Relaxed structures from a DFT study of SiPh(OMe)3 adsorbed on α-cristobalite SiO2(101) with 4.9 single silanols per nm²

They can include metastable forms and reference structures, such as a clean host or a free molecule. Learned potentials proposed many of the starting structures, and made any amorphous part.

A slab (C9H30O67Si33), relaxed in r2SCAN+rVV10 with the first 40 atoms held:
139
Lattice="12.8567 0 0 -2.0524 12.6918 0 0 0 32" pbc="T T F"
H 7.08 2.814 5
H 3.353 5.987 5
H -0.375 9.16 5
H 8.755 12.333 5
H 1.73 0.184 5.474
H 10.859 3.357 5.474
H 7.132 6.53 5.474
H 3.405 9.703 5.474
O 5.86 1.102 6.332
O 2.133 4.275 6.332
O 11.262 7.448 6.332
O 7.535 10.621 6.332
Si 6.589 2.542 6.355
Si 2.862 5.715 6.355
Si -0.866 8.888 6.355
Si 8.264 12.061 6.355
Si 2.254 0.294 6.843
O 9.267 0.518 6.773
Si 11.383 3.467 6.843
O 5.539 3.691 6.773
Si 7.656 6.64 6.843
O 1.812 6.864 6.773
Si 3.929 9.813 6.843
O 10.941 10.037 6.773
O 0 2.816 6.898
O 9.129 5.989 6.898
O 5.402 9.162 6.898
O 1.675 12.335 6.898
Si 5.232 0.017 7.345
O 2.383 1.84 7.29
Si 1.505 3.19 7.345
O 11.512 5.013 7.29
Si 10.634 6.363 7.345
O 7.785 8.186 7.29
Si 6.907 9.536 7.345
O 4.058 11.358 7.29
O 7.806 2.577 7.414
O 4.078 5.75 7.414
O 0.351 8.923 7.414
O 9.48 12.096 7.414
Si 9.105 1.721 7.849
Si 5.375 4.893 7.848
Si 10.777 11.235 7.85
O 10.409 2.674 7.866
O 6.682 5.844 7.865
Si 1.652 8.065 7.851
O 2.953 9.023 7.862
O -0.776 12.19 7.865
O 5.253 0.641 8.836
O 1.503 3.827 8.829
O 10.677 6.996 8.826
O 6.958 10.186 8.819
O 8.904 1.154 9.349
O 5.159 4.325 9.344
O 1.484 7.485 9.348
O 10.56 10.632 9.333
O 5.561 8.463 10.204
Si 4.613 0.403 10.297
O 0.149 2.152 10.312
Si 0.905 3.586 10.31
O 9.283 5.311 10.267
Si 10.056 6.733 10.286
Si 6.308 9.897 10.259
O 1.762 11.689 10.288
O 9.012 7.922 10.623
O 5.259 11.072 10.612
O 3.625 1.621 10.664
O -0.122 4.772 10.695
Si 9.424 1.324 10.87
Si 5.716 4.504 10.852
Si 1.995 7.701 10.871
Si 11.085 10.821 10.852
O 7.184 3.849 10.98
O -0.306 10.175 11.028
O 10.893 0.684 11.053
O 3.473 7.086 11.089
O 2.113 9.269 11.241
O -1.639 12.383 11.223
O 9.536 2.872 11.319
O 5.856 6.062 11.262
Si 5.019 7.44 11.345
O 5.796 0.379 11.408
Si 12.437 1.067 11.368
O 2.114 3.621 11.378
Si 8.704 4.261 11.351
O 11.217 6.769 11.403
O 7.466 9.926 11.39
Si 1.212 10.605 11.365
Si 5.065 12.207 11.748
O 8.389 0.517 11.824
Si 3.42 2.768 11.796
Si -0.307 5.936 11.818
O 0.964 6.932 11.838
Si 8.783 9.056 11.753
O 10.05 10.057 11.841
O 4.721 3.728 11.859
O 8.847 4.984 12.799
O 5.23 8.154 12.802
O -0.206 1.678 12.853
O 1.258 11.219 12.866
H 6.137 8.13 13.139
O 8.434 8.348 13.182
H 4.913 10.541 13.226
O 4.848 11.504 13.202
H 2.096 11.556 13.196
O 3.239 2.132 13.275
O -0.442 5.357 13.315
H 8.808 7.471 13.326
H 2.374 1.744 13.449
H 11.95 1.461 13.501
H 6.934 2.438 13.463
H 8.755 4.379 13.562
H 11.678 4.779 13.552
H 7.653 12.115 13.604
C 7.355 2.207 14.442
H 7.524 1.13 14.506
O 10.587 1.065 14.496
C 8.157 12.373 14.534
O 8.581 2.943 14.593
H 9.063 11.775 14.639
O 10.992 3.568 15.09
H 6.651 2.512 15.217
H 0.13 2.988 15.167
Si 9.935 2.344 15.288
H 7.492 12.172 15.377
C 12.269 3.569 15.748
H -0.245 4.599 15.799
H 12.184 3.161 16.759
C 9.631 1.88 17.05
H 11.247 0.455 17.162
H 7.968 3.228 17.302
C 10.445 0.946 17.705
C 8.607 2.494 17.783
C 10.242 0.634 19.042
C 8.399 2.181 19.12
H 8.829 12.601 19.532
C 9.216 1.249 19.75
H 7.6 2.662 19.671
H 9.053 1 20.791

A slab (C9H30O67Si33), relaxed in r2SCAN+rVV10 with the first 40 atoms held:
139
Lattice="12.8567 0 0 -2.0524 12.6918 0 0 0 32" pbc="T T F"
H 7.08 2.814 5
H 3.353 5.987 5
H -0.375 9.16 5
H 8.755 12.333 5
H 1.73 0.184 5.474
H 10.859 3.357 5.474
H 7.132 6.53 5.474
H 3.405 9.703 5.474
O 5.86 1.102 6.332
O 2.133 4.275 6.332
O 11.262 7.448 6.332
O 7.535 10.621 6.332
Si 6.589 2.542 6.355
Si 2.862 5.715 6.355
Si -0.866 8.888 6.355
Si 8.264 12.061 6.355
Si 2.254 0.294 6.843
O 9.267 0.518 6.773
Si 11.383 3.467 6.843
O 5.539 3.691 6.773
Si 7.656 6.64 6.843
O 1.812 6.864 6.773
Si 3.929 9.813 6.843
O 10.941 10.037 6.773
O 0 2.816 6.898
O 9.129 5.989 6.898
O 5.402 9.162 6.898
O 1.675 12.335 6.898
Si 5.232 0.017 7.345
O 2.383 1.84 7.29
Si 1.505 3.19 7.345
O 11.512 5.013 7.29
Si 10.634 6.363 7.345
O 7.785 8.186 7.29
Si 6.907 9.536 7.345
O 4.058 11.358 7.29
O 7.806 2.577 7.414
O 4.078 5.75 7.414
O 0.351 8.923 7.414
O 9.48 12.096 7.414
Si 1.65 8.066 7.85
Si 10.776 11.239 7.846
Si 9.107 1.719 7.85
O 10.408 2.677 7.863
Si 5.374 4.89 7.852
O 6.68 5.843 7.866
O 2.954 9.018 7.866
O -0.772 12.188 7.865
O 5.3 0.64 8.83
O 1.552 3.832 8.823
O 10.658 6.98 8.839
O 6.907 10.165 8.832
O 8.935 1.138 9.344
O 5.153 4.308 9.344
O 1.444 7.503 9.35
O 10.54 10.669 9.337
O 0.15 2.101 10.199
O 1.841 11.621 10.232
Si 4.669 0.349 10.28
Si 0.907 3.529 10.264
O 9.21 5.326 10.276
Si 10.015 6.729 10.297
O 5.558 8.462 10.294
Si 6.309 9.901 10.308
O 3.609 1.527 10.606
O -0.132 4.706 10.635
O 9.028 7.946 10.669
O 5.274 11.076 10.703
Si -1.747 10.837 10.839
Si 9.44 1.346 10.87
Si 5.669 4.462 10.871
Si 1.957 7.669 10.875
O -0.279 10.177 10.934
O 7.141 3.827 11.03
O 3.427 7.029 11.045
O 10.917 0.727 11.086
O 9.555 2.912 11.25
Si 12.464 1.079 11.342
O 5.776 6.013 11.304
O 2.075 9.216 11.33
Si 1.233 10.597 11.324
O -1.605 12.393 11.26
O 5.807 0.366 11.422
O 2.071 3.53 11.389
Si 8.659 4.252 11.363
O 11.186 6.687 11.418
Si 4.965 7.409 11.37
O 7.515 9.94 11.379
Si 3.384 2.651 11.742
O 8.405 0.573 11.826
O 4.651 3.648 11.837
Si -0.333 5.848 11.763
O 0.918 6.869 11.825
Si 8.826 9.097 11.797
Si 5.104 12.24 11.827
O 10.125 10.059 11.853
O -0.186 1.79 12.799
O 5.189 8.135 12.806
O 1.323 11.356 12.761
O 8.703 4.876 12.861
H 0.717 1.761 13.145
H 3.309 0.984 13.213
O 3.058 1.917 13.165
O -0.528 5.16 13.227
H 9.526 5.264 13.173
H -0.5 4.197 13.257
O 8.652 8.468 13.281
O 5.022 11.667 13.329
H 7.764 8.156 13.484
H 1.171 10.746 13.515
H 4.831 7.727 13.604
H 4.469 10.912 13.56
H 2.615 4.441 14.016
H -1.009 9.394 13.96
H 1.437 6.549 14.359
C 3.129 5.263 14.499
H -0.409 7.812 14.494
O 0.951 9.391 14.568
H 4.976 4.192 14.721
C 2.459 6.463 14.704
C -0.387 8.885 14.696
C 4.45 5.121 14.905
H 2.641 12.254 14.909
C 3.097 7.549 15.317
O 3.296 10.328 15.308
C 5.097 6.181 15.535
Si 2.207 9.145 15.59
C 4.426 7.383 15.742
H -0.769 9.078 15.699
C 3.091 11.684 15.724
H 6.129 6.075 15.848
H 4.063 12.116 15.953
H 4.949 8.211 16.209
H 2.445 11.731 16.604
O 1.558 9.252 17.083
H 2.686 7.941 18.243
C 2.282 8.956 18.27
H 3.107 9.661 18.414
H 1.596 9.042 19.112

A slab (C9H30O67Si33), relaxed in r2SCAN+rVV10 with the first 40 atoms held:
139
Lattice="12.8567 0 0 -2.0524 12.6918 0 0 0 32" pbc="T T F"
H 7.08 2.814 5
H 3.353 5.987 5
H -0.375 9.16 5
H 8.755 12.333 5
H 1.73 0.184 5.474
H 10.859 3.357 5.474
H 7.132 6.53 5.474
H 3.405 9.703 5.474
O 5.86 1.102 6.332
O 2.133 4.275 6.332
O 11.262 7.448 6.332
O 7.535 10.621 6.332
Si 6.589 2.542 6.355
Si 2.862 5.715 6.355
Si -0.866 8.888 6.355
Si 8.264 12.061 6.355
Si 2.254 0.294 6.843
O 9.267 0.518 6.773
Si 11.383 3.467 6.843
O 5.539 3.691 6.773
Si 7.656 6.64 6.843
O 1.812 6.864 6.773
Si 3.929 9.813 6.843
O 10.941 10.037 6.773
O 0 2.816 6.898
O 9.129 5.989 6.898
O 5.402 9.162 6.898
O 1.675 12.335 6.898
Si 5.232 0.017 7.345
O 2.383 1.84 7.29
Si 1.505 3.19 7.345
O 11.512 5.013 7.29
Si 10.634 6.363 7.345
O 7.785 8.186 7.29
Si 6.907 9.536 7.345
O 4.058 11.358 7.29
O 7.806 2.577 7.414
O 4.078 5.75 7.414
O 0.351 8.923 7.414
O 9.48 12.096 7.414
Si 1.65 8.065 7.846
Si 10.778 11.239 7.848
Si 9.107 1.719 7.851
O 10.408 2.677 7.862
Si 5.376 4.89 7.851
O 6.679 5.846 7.865
O 2.952 9.02 7.866
O -0.773 12.191 7.864
O 5.276 0.655 8.825
O 1.551 3.841 8.819
O 10.651 6.996 8.832
O 6.901 10.16 8.835
O 8.941 1.139 9.349
O 5.169 4.298 9.34
O 1.442 7.478 9.336
O 10.568 10.67 9.343
O 0.139 2.142 10.216
Si 4.641 0.413 10.282
Si 0.896 3.571 10.262
O 9.204 5.357 10.276
Si 10.002 6.763 10.29
O 5.481 8.531 10.33
Si 6.287 9.937 10.312
O 1.794 11.694 10.267
O 3.613 1.616 10.611
O -0.141 4.758 10.61
O 9.011 7.982 10.649
O 5.281 11.148 10.68
Si 9.447 1.368 10.872
Si 5.685 4.5 10.862
Si 1.954 7.673 10.856
Si -1.746 10.86 10.855
O -0.278 10.205 11.006
O 10.92 0.748 11.104
O 7.148 3.854 11.056
O 3.416 7.027 11.063
O 9.567 2.938 11.227
O 5.82 6.066 11.222
O 2.096 9.235 11.245
O -1.602 12.422 11.25
Si 1.251 10.613 11.338
O 5.798 0.437 11.405
Si 12.467 1.107 11.353
O 2.053 3.598 11.394
Si 8.673 4.277 11.367
O 11.181 6.746 11.403
Si 4.955 7.417 11.384
O 7.485 9.955 11.393
Si -0.352 5.888 11.749
O 8.406 0.611 11.842
Si 3.377 2.739 11.752
O 4.64 3.743 11.845
O 0.91 6.901 11.826
Si 8.81 9.119 11.793
Si 5.087 12.305 11.806
O 10.097 10.098 11.851
O -0.17 1.805 12.814
O 1.445 11.281 12.808
O 8.757 4.895 12.864
O 5.199 7.916 12.905
H 0.738 1.776 13.148
O 3.032 2.016 13.174
H -0.44 4.233 13.248
H 9.622 5.149 13.201
O -0.6 5.183 13.196
H 3.434 1.153 13.325
O 8.663 8.477 13.272
O 4.948 11.697 13.297
H 7.861 7.971 13.435
H 4.577 8.513 13.354
H 1.394 10.602 13.514
H 4.187 11.144 13.51
H -0.573 8.867 13.589
H 2.231 6.338 13.902
O 1.321 9.08 14.354
H 3.898 6.142 14.498
C -0.027 8.593 14.491
H -0.03 7.507 14.596
C 2.846 6.165 14.788
O 3.798 9.429 14.755
H 5.791 9.912 14.882
H 2.571 5.209 15.23
H -0.508 9.051 15.358
Si 2.469 8.761 15.485
C 5.013 9.528 15.537
O 2.628 7.18 15.777
H 5.298 8.544 15.916
H 2.171 11.563 16.213
H 4.865 10.217 16.37
C 2.107 9.589 17.089
C 2.009 10.987 17.12
H 3.692 0.044 18.308
H 1.972 7.798 18.268
C 1.898 8.879 18.276
C 1.711 11.655 18.3
C 1.599 9.546 19.457
C 1.505 10.932 19.47
H 1.437 8.984 20.369
H 1.271 11.451 20.392

A slab (C9H30O67Si33), relaxed in r2SCAN+rVV10 with the first 40 atoms held:
139
Lattice="12.8567 0 0 -2.0524 12.6918 0 0 0 32" pbc="T T F"
H 7.08 2.814 5
H 3.353 5.987 5
H -0.375 9.16 5
H 8.755 12.333 5
H 1.73 0.184 5.474
H 10.859 3.357 5.474
H 7.132 6.53 5.474
H 3.405 9.703 5.474
O 5.86 1.102 6.332
O 2.133 4.275 6.332
O 11.262 7.448 6.332
O 7.535 10.621 6.332
Si 6.589 2.542 6.355
Si 2.862 5.715 6.355
Si -0.866 8.888 6.355
Si 8.264 12.061 6.355
Si 2.254 0.294 6.843
O 9.267 0.518 6.773
Si 11.383 3.467 6.843
O 5.539 3.691 6.773
Si 7.656 6.64 6.843
O 1.812 6.864 6.773
Si 3.929 9.813 6.843
O 10.941 10.037 6.773
O 0 2.816 6.898
O 9.129 5.989 6.898
O 5.402 9.162 6.898
O 1.675 12.335 6.898
Si 5.232 0.017 7.345
O 2.383 1.84 7.29
Si 1.505 3.19 7.345
O 11.512 5.013 7.29
Si 10.634 6.363 7.345
O 7.785 8.186 7.29
Si 6.907 9.536 7.345
O 4.058 11.358 7.29
O 7.806 2.577 7.414
O 4.078 5.75 7.414
O 0.351 8.923 7.414
O 9.48 12.096 7.414
Si 5.373 4.892 7.846
Si 9.103 1.719 7.851
O 10.408 2.672 7.865
O 6.681 5.842 7.865
Si 1.653 8.064 7.854
O 2.953 9.023 7.863
Si 10.778 11.239 7.857
O -0.773 12.19 7.865
O 5.243 0.643 8.835
O 1.574 3.81 8.825
O 10.651 6.989 8.84
O 6.936 10.199 8.809
O 8.89 1.155 9.349
O 5.134 4.317 9.332
O 1.49 7.483 9.354
O 10.572 10.69 9.366
O 5.543 8.471 10.205
Si 6.285 9.91 10.247
Si 4.605 0.404 10.296
O 0.103 2.157 10.255
Si 0.914 3.562 10.267
O 9.257 5.305 10.267
Si 10.038 6.723 10.31
O 1.768 11.68 10.292
O -0.095 4.785 10.554
O 5.231 11.077 10.61
O 3.6 1.611 10.661
O 9.018 7.916 10.7
Si 5.686 4.499 10.839
Si 9.398 1.322 10.876
Si 1.98 7.689 10.886
Si 11.069 10.869 10.899
O 10.877 0.706 11.044
O 7.147 3.828 10.954
O 3.463 7.098 11.133
O -0.32 10.233 11.089
O 5.841 6.058 11.236
O 9.505 2.873 11.323
Si 8.659 4.251 11.34
O 2.069 9.253 11.269
O 7.462 9.954 11.348
O -1.674 12.425 11.331
O 5.786 0.399 11.404
Si 12.405 1.117 11.372
O 2.059 3.571 11.405
O 11.217 6.721 11.42
Si 5.02 7.443 11.352
Si 1.215 10.619 11.39
Si -0.305 5.858 11.744
O 8.378 0.502 11.828
Si 3.4 2.752 11.801
O 4.67 3.749 11.844
O 0.944 6.89 11.838
Si 8.757 9.09 11.784
Si 5.044 12.212 11.751
O 10.044 10.068 11.865
O 8.764 5.011 12.767
O 5.276 8.14 12.809
O -0.24 1.764 12.851
O 1.323 11.241 12.886
H -0.392 2.715 12.955
O -0.462 4.973 13.091
H 6.209 8.179 13.078
O 8.297 8.507 13.225
H 4.952 10.556 13.242
H 2.195 11.511 13.194
O 4.77 11.502 13.193
O 3.266 2.121 13.286
H 2.466 1.615 13.46
H 8.61 4.507 13.575
H 8.762 7.832 13.743
H 11.945 5.354 13.872
H 11.419 8.128 14.514
H 10.659 1.162 14.631
H 8.245 0.59 14.672
C 9.929 1.9 14.941
H 0.12 7.339 14.854
C 8.575 1.58 14.963
H 11.408 3.417 15.242
O 11.333 6.177 15.243
C -0.902 7.473 15.204
H 6.585 2.299 15.339
C 7.641 2.54 15.336
C 10.35 3.179 15.285
O 8.856 7.007 15.425
H 6.796 7.014 15.603
C 8.064 3.819 15.683
C 9.426 4.167 15.656
H 7.611 8.558 15.921
H 7.32 4.562 15.953
Si 9.911 5.913 16.015
C 7.668 7.48 16.066
H -0.892 7.923 16.199
H 7.687 7.258 17.133
O 10.016 6.233 17.609
H 10.433 4.364 18.433
H 11.811 5.488 18.35
C 10.734 5.412 18.523
H 10.513 5.759 19.531

A slab (C9H30O67Si33), relaxed in r2SCAN+rVV10 with the first 40 atoms held:
139
Lattice="12.8567 0 0 -2.0524 12.6918 0 0 0 32" pbc="T T F"
H 7.08 2.814 5
H 3.353 5.987 5
H -0.375 9.16 5
H 8.755 12.333 5
H 1.73 0.184 5.474
H 10.859 3.357 5.474
H 7.132 6.53 5.474
H 3.405 9.703 5.474
O 5.86 1.102 6.332
O 2.133 4.275 6.332
O 11.262 7.448 6.332
O 7.535 10.621 6.332
Si 6.589 2.542 6.355
Si 2.862 5.715 6.355
Si -0.866 8.888 6.355
Si 8.264 12.061 6.355
Si 2.254 0.294 6.843
O 9.267 0.518 6.773
Si 11.383 3.467 6.843
O 5.539 3.691 6.773
Si 7.656 6.64 6.843
O 1.812 6.864 6.773
Si 3.929 9.813 6.843
O 10.941 10.037 6.773
O 0 2.816 6.898
O 9.129 5.989 6.898
O 5.402 9.162 6.898
O 1.675 12.335 6.898
Si 5.232 0.017 7.345
O 2.383 1.84 7.29
Si 1.505 3.19 7.345
O 11.512 5.013 7.29
Si 10.634 6.363 7.345
O 7.785 8.186 7.29
Si 6.907 9.536 7.345
O 4.058 11.358 7.29
O 7.806 2.577 7.414
O 4.078 5.75 7.414
O 0.351 8.923 7.414
O 9.48 12.096 7.414
Si 9.108 1.72 7.852
O 10.409 2.677 7.863
Si 5.377 4.892 7.855
O 6.68 5.846 7.864
Si 1.65 8.066 7.856
O 2.954 9.019 7.864
Si 10.774 11.237 7.85
O -0.775 12.187 7.866
O 5.255 0.628 8.841
O 1.532 3.825 8.826
O 10.671 7.007 8.82
O 6.932 10.172 8.824
O 10.525 10.663 9.339
O 8.934 1.16 9.356
O 5.182 4.329 9.358
O 1.454 7.517 9.364
O 0.121 2.113 10.236
O 9.197 5.324 10.197
Si 9.985 6.739 10.247
O 5.466 8.51 10.236
Si 4.604 0.375 10.295
Si 0.872 3.549 10.266
Si 6.259 9.925 10.264
O 1.729 11.669 10.261
O 3.602 1.6 10.632
O -0.175 4.733 10.603
O 8.957 7.936 10.578
O 5.251 11.139 10.594
Si 9.404 1.375 10.893
Si 5.654 4.536 10.895
Si 1.91 7.7 10.909
Si 11.032 10.827 10.866
O -0.356 10.183 11.011
O 10.875 0.766 11.149
O 7.13 3.932 11.132
O 3.389 7.1 11.139
O 9.516 2.94 11.281
O 5.761 6.1 11.285
O -1.689 12.381 11.285
O 5.758 0.368 11.427
Si 12.433 1.095 11.383
O 2.032 3.589 11.392
Si 8.676 4.313 11.359
O 11.136 6.736 11.384
Si 4.934 7.484 11.379
O 2 9.252 11.352
O 7.423 9.926 11.386
Si 1.157 10.631 11.367
Si -0.403 5.866 11.738
Si 8.727 9.043 11.739
O 8.342 0.605 11.828
Si 3.354 2.73 11.764
O 4.614 3.742 11.848
O 0.866 6.864 11.823
O 10.008 10.029 11.838
Si 5.065 12.243 11.772
O -0.175 1.791 12.838
O 8.892 5.05 12.803
O 5.123 8.185 12.838
O 1.28 11.426 12.774
O 8.393 8.284 13.142
H 0.739 1.758 13.158
O 2.992 2.036 13.191
H 9.789 5 13.163
O -0.742 5.15 13.163
H 8.612 7.344 13.191
H 6.027 8.229 13.177
H 4.704 10.596 13.226
O 4.985 11.517 13.215
H -0.425 4.248 13.288
H 3.393 1.183 13.402
H -0.44 8.462 13.369
H 1.364 10.963 13.618
H 3.097 6.391 13.802
H 10.836 8.307 14.164
C -1.034 8.761 14.237
H -1.157 9.849 14.219
H 1.53 5.99 14.538
C 2.454 6.562 14.664
O 2.18 7.962 14.737
H 3.568 10.251 15.398
O -0.433 8.33 15.451
H 4.002 12.673 15.473
H 2.965 6.228 15.569
C 2.754 10.936 15.61
C 3.002 12.303 15.658
Si 1.137 8.596 15.808
C 1.464 10.424 15.82
C 4.013 0.494 15.924
H 4.202 1.561 15.958
C 2.726 0.01 16.138
C 0.43 11.335 16.089
H 1.914 0.699 16.341
H -0.577 10.966 16.257
O 1.4 7.883 17.246
H -0.452 7.811 18.186
C 0.581 8.108 18.384
H 0.599 9.162 18.679
H 0.974 7.51 19.205

The free adsorbate (C9H14O3Si), relaxed in r2SCAN+rVV10:
27
C9H14O3Si
Si 0.242 0.628 -1.11
C 0.702 -0.761 1.335
C 0.478 -1.065 2.672
C -0.564 -0.449 3.357
C -1.376 0.469 2.702
C -1.145 0.772 1.366
C -0.103 0.162 0.656
H 1.516 -1.251 0.809
H 1.113 -1.781 3.181
H -0.742 -0.686 4.399
H -2.188 0.951 3.234
H -1.78 1.494 0.864
C -2.256 0.352 -2.041
O -1.121 1.169 -1.818
H -2.486 -0.276 -1.173
H -3.11 1.001 -2.233
H -2.108 -0.292 -2.913
C 2.595 1.823 -0.74
O 1.271 1.873 -1.247
H 2.601 1.625 0.337
H 3.06 2.792 -0.92
H 3.179 1.05 -1.247
C 0.417 -1.969 -1.892
O 0.931 -0.649 -1.863
H 1.252 -2.671 -1.842
H -0.253 -2.169 -1.049
H -0.126 -2.142 -2.824
